Relaxed crystal structures

YSeS (P4/nmm), relaxed in PBE:
{"group": "P4/nmm", "origin": 2, "cell": {"a": 3.989, "c": 8.094}, "sites": [["Y", "2c", 0.25, 0.25, 0.2868], ["Se", "2a", 0.75, 0.25, 0], ["S", "2c", 0.25, 0.25, 0.6315]]}

ZrAsS (P4/nmm), relaxed in PBE:
{"group": "P4/nmm", "origin": 2, "cell": {"a": 3.779, "c": 7.773}, "sites": [["Zr", "2c", 0.25, 0.25, 0.2738], ["As", "2a", 0.75, 0.25, 0], ["S", "2c", 0.25, 0.25, 0.6255]]}

CuSeS (Pmn21), relaxed in r2SCAN:
{"group": "Pmn2_1", "cell": {"a": 3.677, "b": 4.883, "c": 5.994}, "sites": [["Cu", "2a", 0, 0.7241, 0.996], ["Se", "2a", 0, 0.9299, 0.385], ["S", "2a", 0, 0.5713, 0.6044]]}

CuTeS (P213), relaxed in r2SCAN:
{"group": "P2_13", "cell": {"a": 6.232}, "sites": [["Cu", "4a", 0.2719, 0.2719, 0.2719], ["Te", "4a", 0.6333, 0.6333, 0.6333], ["S", "4a", 0.8562, 0.8562, 0.8562]]}

CuSeS (Pca21), relaxed in r2SCAN:
{"group": "Pca2_1", "cell": {"a": 5.95, "b": 5.964, "c": 5.974}, "sites": [["Cu", "4a", 0.9892, 0.2681, 0.006], ["Se", "4a", 0.6068, 0.8547, 0.6103], ["S", "4a", 0.3944, 0.6423, 0.3997]]}
